Relaxed crystal structures

TiVMnFe (F-43m), no spin, relaxed in r2SCAN:
{"group": "F-43m", "cell": {"a": 5.788}, "sites": [["Ti", "4a", 0, 0, 0], ["V", "4b", 0.5, 0.5, 0.5], ["Mn", "4c", 0.25, 0.25, 0.25], ["Fe", "4d", 0.75, 0.75, 0.75]]}

Nb2MnFeSi2 (P21/m), relaxed in r2SCAN:
{"group": "P2_1/m", "cell": {"a": 6.353, "b": 3.52, "c": 7.528, "beta": 90.03}, "sites": [["Nb", "2e", 0.0344, 0.25, 0.6687], ["Nb", "2e", 0.5354, 0.25, 0.8323], ["Mn", "2e", 0.1383, 0.25, 0.0636], ["Fe", "2e", 0.6354, 0.25, 0.4384], ["Si", "2e", 0.765, 0.25, 0.1319], ["Si", "2e", 0.265, 0.25, 0.3693]]}

Nb2MnFeRuSi (P21/m), relaxed in r2SCAN:
{"group": "P2_1/m", "cell": {"a": 5.007, "b": 8.002, "c": 4.959, "beta": 121.36}, "sites": [["Nb", "4f", 0.3363, 0.0622, 0.6647], ["Si", "2a", 0, 0, 0], ["Fe", "2e", 0.8299, 0.25, 0.6587], ["Mn", "2e", 0.3387, 0.25, 0.1668], ["Ru", "2e", 0.8301, 0.25, 0.1681]]}

Nb2Mn2FeAl (Cmcm), relaxed in r2SCAN:
{"group": "Cmcm", "cell": {"a": 4.995, "b": 8.474, "c": 8.014}, "sites": [["Nb", "8f", 0, 0.3333, 0.063], ["Al", "4a", 0, 0, 0], ["Fe", "4c", 0, 0.829, 0.25], ["Mn", "8g", 0.2424, 0.5862, 0.25]]}

HfNb3Mn4Fe2Si2 (Cm), relaxed in r2SCAN:
{"group": "Cm", "cell": {"a": 8.447, "b": 4.955, "c": 7.917, "beta": 90.02}, "sites": [["Hf", "2a", 0.3334, 0, 0.0637], ["Nb", "2a", 0.667, 0, 0.5622], ["Nb", "2a", 0.3333, 0, 0.4385], ["Nb", "2a", 0.6665, 0, 0.9331], ["Si", "2a", 0.0006, 0, -0.0003], ["Si", "2a", 0, 0, 0.4995], ["Fe", "2a", 0.8303, 0, 0.2503], ["Fe", "2a", 0.1701, 0, 0.7485], ["Mn", "4b", 0.5855, 0.2446, 0.2511], ["Mn", "4b", 0.4156, 0.2451, 0.749]]}

HfTiMn2FeSi (Cmc21), relaxed in r2SCAN:
{"group": "Cmc2_1", "cell": {"a": 5.058, "b": 8.514, "c": 7.872}, "sites": [["Hf", "4a", 0, 0.3336, 0.062], ["Ti", "4a", 0, 0.3319, 0.4439], ["Si", "4a", 0, 0.0004, -0.0002], ["Fe", "4a", 0, 0.8294, 0.249], ["Mn", "8b", 0.2452, 0.5859, 0.2503]]}

Ti2MnFe2Si (Cmcm), relaxed in r2SCAN:
{"group": "Cmcm", "cell": {"a": 4.782, "b": 8.415, "c": 7.778}, "sites": [["Ti", "8f", 0, 0.3331, 0.0623], ["Si", "4a", 0, 0, 0], ["Mn", "4c", 0, 0.8284, 0.25], ["Fe", "8g", 0.2438, 0.5836, 0.25]]}

Nb2MnFe2Si (Cmcm), relaxed in r2SCAN:
{"group": "Cmcm", "cell": {"a": 4.805, "b": 8.438, "c": 7.941}, "sites": [["Nb", "8f", 0, 0.333, 0.0631], ["Si", "4a", 0, 0, 0], ["Mn", "4c", 0, 0.8309, 0.25], ["Fe", "8g", 0.2449, 0.586, 0.25]]}
